Relaxed surfaces of TmIrO4 (P21/c)

Miller indices refer to the conventional cell with roughly a = 7.6 Å, b = 5.3 Å, c = 7.3 Å, beta = 98.7°. A slab's termination, or an adsorbate's site, needn't be the most stable one. Unless it was free, the lattice is the bulk crystal's, which may come from another functional.

A (210) slab with O added as an adsorbate (12 Ir, 49 O and 12 Tm atoms, net moment 1 μB), relaxed in r2SCAN with the first 36 atoms held:
73
Lattice="7.2668 0 0 -1.0991 12.8578 0 0 0 24.2178" pbc="T T F"
O -0.414 11.306 6.441
O 1.768 1.714 6.832
O 3.729 4.814 6.949
O 5.456 7.029 7.048
O 5.239 1.696 7.136
O 0.502 8.635 7.305
Tm 7.21 0.641 7.402
O -0.301 4.877 7.448
O 2.15 10.963 7.46
Ir 3.691 6.605 7.552
Ir -0.005 6.807 7.569
Tm 3.455 0.659 7.775
Tm 1.626 3.713 7.788
O 1.818 6.188 7.779
Ir 0.283 10.427 7.873
O 4.377 12.047 7.934
O 3.427 8.436 8.029
Tm 5.295 3.597 8.082
Ir 3.856 10.295 8.133
O 5.764 9.807 8.495
O 0.105 2.391 8.703
O 0.21 12.305 8.674
O 3.236 2.814 8.878
O 4.339 5.521 9.314
O -0.395 7.019 9.438
O 0.798 9.956 9.736
O 3.683 0.43 9.958
O 3.922 10.293 10.074
O 5.401 2.926 10.198
O 0.66 4.36 10.211
Tm 6.052 9.033 10.501
O 2.174 6.635 10.645
Ir 3.619 2.338 10.734
Ir -0.009 2.505 10.661
O 6.861 0.613 10.778
Tm 2.326 8.912 10.955
O 4.35 7.797 10.948
Tm 0.488 12.361 10.873
Ir 0.34 6.074 11.006
O 1.785 1.798 11.065
Ir 3.962 5.919 11.076
Tm 4.086 12.213 11.214
O 3.301 4.046 11.535
O 5.833 5.487 11.557
O 6.262 10.914 11.715
O 0.271 7.967 11.764
O 2.093 11.251 11.943
O 4.363 1.382 12.273
O 6.922 2.878 12.458
O 0.732 5.588 12.854
O 3.834 6.014 13.017
O 2.661 8.925 13.058
O 4.307 11.44 13.236
O 0.681 0.08 13.251
Tm 5.955 4.798 13.684
Ir 6.165 10.961 13.733
O 5.751 9.161 13.77
Ir 2.529 10.807 13.834
Ir 0.263 1.8 14.025
O 2.153 2.228 13.976
Tm 2.313 4.674 13.981
Tm 0.486 7.755 13.956
Ir 3.961 1.574 14.139
O 0.69 10.19 14.129
O 4.285 3.493 14.289
Tm 4.006 7.759 14.359
O 2.304 12.606 14.379
O 5.817 1.286 14.553
O 5.974 6.698 14.609
O 0.25 3.59 14.773
O 2.188 6.674 14.911
O 3.219 9.941 15.28
O 5.958 11.622 15.305

A (210) slab (12 Ir, 48 O and 12 Tm atoms, net moment 1.2 μB), relaxed in r2SCAN with the first 36 atoms held:
72
Lattice="7.2668 0 0 -1.0991 12.8578 0 0 0 24.2178" pbc="T T F"
O -0.414 11.306 6.441
O 1.768 1.714 6.832
O 3.729 4.814 6.949
O 5.456 7.029 7.048
O 5.239 1.696 7.136
O 0.502 8.635 7.305
Tm 7.21 0.641 7.402
O -0.301 4.877 7.448
O 2.15 10.963 7.46
Ir 3.691 6.605 7.552
Ir -0.005 6.807 7.569
Tm 3.455 0.659 7.775
Tm 1.626 3.713 7.788
O 1.818 6.188 7.779
Ir 0.283 10.427 7.873
O 4.377 12.047 7.934
O 3.427 8.436 8.029
Tm 5.295 3.597 8.082
Ir 3.856 10.295 8.133
O 5.764 9.807 8.495
O 0.105 2.391 8.703
O 0.21 12.305 8.674
O 3.236 2.814 8.878
O 4.339 5.521 9.314
O -0.395 7.019 9.438
O 0.798 9.956 9.736
O 3.683 0.43 9.958
O 3.922 10.293 10.074
O 5.401 2.926 10.198
O 0.66 4.36 10.211
Tm 6.052 9.033 10.501
O 2.174 6.635 10.645
Ir 3.619 2.338 10.734
Ir -0.009 2.505 10.661
O 6.861 0.613 10.778
Tm 2.326 8.912 10.955
Tm 0.519 12.377 10.798
Ir 0.341 6.08 11.002
O 4.35 7.802 10.953
O 1.785 1.786 11.079
Ir 3.962 5.92 11.077
Tm 4.079 12.229 11.214
O 3.301 4.044 11.533
O 5.834 5.491 11.556
O 6.194 10.957 11.617
O 0.278 7.989 11.765
O 2.069 11.286 11.972
O 4.365 1.391 12.281
O 6.919 2.865 12.482
O 0.736 5.633 12.853
O 3.825 6.029 13.01
O 2.66 8.956 13.065
O 4.372 11.442 13.22
Ir 6.282 10.953 13.564
O -0.511 12.801 13.63
Tm 5.963 4.795 13.681
O 5.754 9.188 13.782
Ir 2.591 10.835 13.851
O 2.146 2.174 13.985
Tm 2.287 4.699 14.003
Tm 0.491 7.756 13.958
Ir 0.271 1.832 14.058
Ir 3.976 1.608 14.157
O 0.724 10.293 14.245
O 4.254 3.53 14.306
Tm 4.031 7.77 14.34
O 2.377 12.628 14.408
O 5.814 1.362 14.591
O 5.985 6.703 14.608
O 0.292 3.682 14.74
O 2.191 6.703 14.914
O 3.283 9.965 15.291
